Relaxed crystal structures

In2WN4 (R-3), relaxed in r2SCAN:
{"group": "R-3", "cell": {"a": 15.382, "c": 10.277}, "sites": [["W", "18f", 0.1928, 0.983, 0.7502], ["In", "18f", 0.1927, 0.9761, 0.4197], ["In", "18f", 0.1933, 0.9815, 0.0836], ["N", "18f", 0.2164, 0.1139, 0.7497], ["N", "18f", 0.3205, 0.9968, 0.7509], ["N", "18f", 0.1253, 0.9204, 0.9014], ["N", "18f", 0.1228, 0.9135, 0.6013]]}

Ba3In2N4 (C2/c), relaxed in r2SCAN:
{"group": "C2/c", "cell": {"a": 12.123, "b": 9.529, "c": 6.286, "beta": 91.9}, "sites": [["Ba", "8f", 0.1169, 0.1398, 0.5627], ["Ba", "4e", 0, 0.3961, 0.25], ["In", "8f", 0.2927, 0.1173, 0.0886], ["N", "8f", 0.12, 0.1831, 0.0132], ["N", "8f", 0.3357, 0.0803, 0.4273]]}

In11(CN2)3N9 (P31m), relaxed in r2SCAN:
{"group": "P31m", "cell": {"a": 6.191, "c": 13.865}, "sites": [["In", "2b", "1/3", "2/3", 0], ["N", "2b", "1/3", "2/3", 0.1508], ["N", "1a", 0, 0, 0.1599], ["In", "3c", 0.3255, 0, 0.2004], ["N", "3c", 0.3377, 0, 0.3581], ["In", "1a", 0, 0, 0.4006], ["In", "2b", "1/3", "2/3", 0.4064], ["N", "1a", 0, 0, 0.5587], ["N", "2b", "1/3", "2/3", 0.5642], ["In", "3c", 0.3306, 0, 0.6079], ["N", "3c", 0.3116, 0, 0.7602], ["C", "3c", 0.3554, 0, 0.843], ["N", "3c", 0.3947, 0, 0.9325]]}

In2(CN2)3 (P-31m), relaxed in r2SCAN:
{"group": "P-31m", "cell": {"a": 5.975, "c": 9.828}, "sites": [["In", "1a", 0, 0, 0], ["In", "2c", "1/3", "2/3", 0], ["In", "1b", 0, 0, 0.5], ["N", "6k", 0.3359, 0, 0.1127], ["C", "6k", 0.3149, 0, 0.2436], ["N", "6k", 0.2919, 0, 0.3621]]}

In2(CN2)3 (P321), relaxed in r2SCAN:
{"group": "P321", "cell": {"a": 10.447, "c": 9.686}, "sites": [["In", "1a", 0, 0, 0], ["In", "3e", 0.3369, 0, 0], ["In", "3e", 0.6655, 0, 0], ["In", "3f", 0.3291, 0, 0.5], ["In", "2d", "1/3", "2/3", 0.5023], ["N", "6g", 0.1126, 0.2222, 0.1111], ["C", "6g", 0.1022, 0.228, 0.2418], ["N", "6g", 0.0919, 0.2341, 0.3626], ["N", "6g", 0.4651, 0.9264, 0.1302], ["C", "6g", 0.4413, 0.8969, 0.2538], ["N", "6g", 0.4149, 0.8711, 0.376], ["N", "6g", 0.7944, 0.5903, 0.1248], ["C", "6g", 0.7663, 0.561, 0.2475], ["N", "6g", 0.7351, 0.5344, 0.3692]]}

In2(CN2)3 (P-31c), relaxed in r2SCAN:
{"group": "P-31c", "cell": {"a": 5.817, "c": 8.625}, "sites": [["In", "2a", 0, 0, 0.25], ["In", "2c", "1/3", "2/3", 0.25], ["C", "6g", 0.5, 0, 0], ["N", "12i", 0.3571, 0.3682, 0.1086]]}

In2(CN2)3 (C2), relaxed in r2SCAN:
{"group": "C2", "cell": {"a": 18.244, "b": 10.544, "c": 9.624, "beta": 90.11}, "sites": [["In", "2a", 0, 0.0042, 0], ["In", "2a", 0, 0.6537, 0], ["In", "4c", 0.1692, 0.8261, 0.0023], ["In", "4c", 0.1661, 0.1699, -0.0015], ["In", "2b", 0, 0.003, 0.5], ["In", "2b", 0, 0.3395, 0.5], ["In", "4c", 0.1685, 0.8294, 0.5069], ["In", "4c", 0.1633, 0.4944, 0.4925], ["N", "4c", 0.111, -0.0006, 0.1234], ["C", "4c", 0.1063, 0.9848, 0.2507], ["N", "4c", 0.1011, 0.9668, 0.3746], ["N", "4c", 0.1133, 0.3014, 0.1274], ["C", "4c", 0.1083, 0.3271, 0.2483], ["N", "4c", 0.1004, 0.3581, 0.3721], ["N", "4c", 0.099, 0.7029, 0.1278], ["C", "4c", 0.1152, 0.6831, 0.2495], ["N", "4c", 0.1326, 0.6686, 0.3706], ["N", "4c", 0.2674, 0.7969, 0.1351], ["C", "4c", 0.2684, 0.8309, 0.2566], ["N", "4c", 0.2658, 0.8655, 0.3771], ["N", "4c", 0.2709, 0.1865, 0.1244], ["C", "4c", 0.2841, 0.1724, 0.2483], ["N", "4c", 0.298, 0.1615, 0.3718], ["N", "4c", 0.2942, 0.4939, 0.1142], ["C", "4c", 0.2798, 0.4814, 0.2381], ["N", "4c", 0.2671, 0.4664, 0.3614], ["N", "4c", 0.4366, 0.6364, 0.1249], ["C", "4c", 0.4511, 0.6521, 0.2482], ["N", "4c", 0.4661, 0.6643, 0.3706], ["N", "4c", 0.4438, 0.0379, 0.1375], ["C", "4c", 0.4401, 1.0061, 0.2564], ["N", "4c", 0.4323, 0.9689, 0.3778], ["N", "4c", 0.4462, 0.3373, 0.1145], ["C", "4c", 0.441, 0.3494, 0.2422], ["N", "4c", 0.4351, 0.363, 0.3666]]}

In2(CN2)3 (Pnnm), relaxed in r2SCAN:
{"group": "Pnnm", "cell": {"a": 6.017, "b": 9.639, "c": 10.404}, "sites": [["In", "2a", 0, 0, 0], ["In", "2c", 0, 0.5, 0], ["In", "4e", 0, 0, 0.3322], ["N", "4g", 0.2928, 0.1322, 0], ["C", "4g", 0.3114, 0.2543, 0], ["N", "4g", 0.3302, 0.3861, 0], ["N", "8h", 0.3119, 0.124, 0.3541], ["C", "8h", 0.3431, 0.2483, 0.3395], ["N", "8h", 0.3775, 0.3727, 0.3294]]}

Mg9In2N8 (C2), relaxed in r2SCAN:
{"group": "I2", "cell": {"a": 10.08, "b": 10.091, "c": 10.033, "beta": 90.13}, "sites": [["Mg", "4c", 0.1511, 0.1691, 0.3925], ["Mg", "4c", 0.1319, 0.3957, 0.15], ["Mg", "4c", 0.9041, 0.383, 0.3884], ["Mg", "4c", 0.88, 0.6209, 0.6615], ["Mg", "4c", 0.1024, 0.6169, 0.8878], ["Mg", "4c", 0.3606, 0.8488, 0.6185], ["Mg", "4c", 0.3743, 0.6103, 0.8445], ["Mg", "4c", 0.6427, 0.152, 0.1111], ["Mg", "4c", 0.4033, 0.3928, 0.1237], ["In", "4c", 0.1125, 0.1131, 0.121], ["In", "4c", 0.1256, 0.8839, 0.8606], ["N", "2a", 0, 0.9884, 0], ["N", "2a", 0, 0.4709, 0], ["N", "2b", 0.5, 0.5361, 0], ["N", "2b", 0.5, 0.0313, 0], ["N", "4c", 0.0041, 0.2564, 0.2497], ["N", "4c", 0.0153, 0.7501, 0.7369], ["N", "4c", 0.7206, 0.0005, 0.2461], ["N", "4c", 0.7651, 0.024, 0.7279], ["N", "4c", 0.7472, 0.2567, 0.9672], ["N", "4c", 0.7405, 0.7445, 0.0529]]}

In2(CN2)3 (P312), relaxed in r2SCAN:
{"group": "P312", "cell": {"a": 6.068, "c": 29.07}, "sites": [["In", "1c", "1/3", "2/3", 0], ["In", "1e", "2/3", "1/3", 0], ["In", "2h", "1/3", "2/3", 0.1694], ["In", "2i", "2/3", "1/3", 0.1668], ["In", "2g", 0, 0, 0.3313], ["In", "2i", "2/3", "1/3", 0.3369], ["In", "1b", 0, 0, 0.5], ["In", "1d", "1/3", "2/3", 0.5], ["N", "6l", 0.3863, -0.0001, 0.0421], ["C", "6l", 0.3839, -0.0015, 0.0841], ["N", "6l", 0.3814, -0.0026, 0.1262], ["N", "6l", 0.6029, 0.0018, 0.2107], ["C", "6l", 0.6639, 0.0274, 0.2512], ["N", "6l", 0.7249, 0.0628, 0.2918], ["N", "6l", 0.3288, 0.0567, 0.3763], ["C", "6l", 0.3046, -0.0035, 0.4169], ["N", "6l", 0.2711, 0.9367, 0.4574]]}

In2(CN2)3 (P312), relaxed in r2SCANh:
{"group": "P312", "cell": {"a": 6.057, "c": 29}, "sites": [["In", "1c", "1/3", "2/3", 0], ["In", "1e", "2/3", "1/3", 0], ["In", "2h", "1/3", "2/3", 0.1696], ["In", "2i", "2/3", "1/3", 0.167], ["In", "2g", 0, 0, 0.3314], ["In", "2i", "2/3", "1/3", 0.337], ["In", "1b", 0, 0, 0.5], ["In", "1d", "1/3", "2/3", 0.5], ["N", "6l", 0.3875, -0.0001, 0.0422], ["C", "6l", 0.3849, -0.0014, 0.0842], ["N", "6l", 0.3827, -0.0026, 0.1263], ["N", "6l", 0.6028, 0.0017, 0.2109], ["C", "6l", 0.6639, 0.0275, 0.2514], ["N", "6l", 0.7251, 0.0629, 0.2918], ["N", "6l", 0.329, 0.0571, 0.3764], ["C", "6l", 0.3045, -0.0035, 0.4169], ["N", "6l", 0.2708, 0.9365, 0.4574]]}

In2(CN2)3 (C2/m), relaxed in r2SCAN:
{"group": "C2/m", "cell": {"a": 6.04, "b": 10.559, "c": 5.255, "beta": 112.93}, "sites": [["In", "4g", 0, 0.3362, 0], ["C", "2d", 0, 0.5, 0.5], ["C", "4h", 0, 0.1922, 0.5], ["N", "4i", 0.4885, 0, 0.2627], ["N", "8j", 0.8923, 0.1944, 0.2492]]}
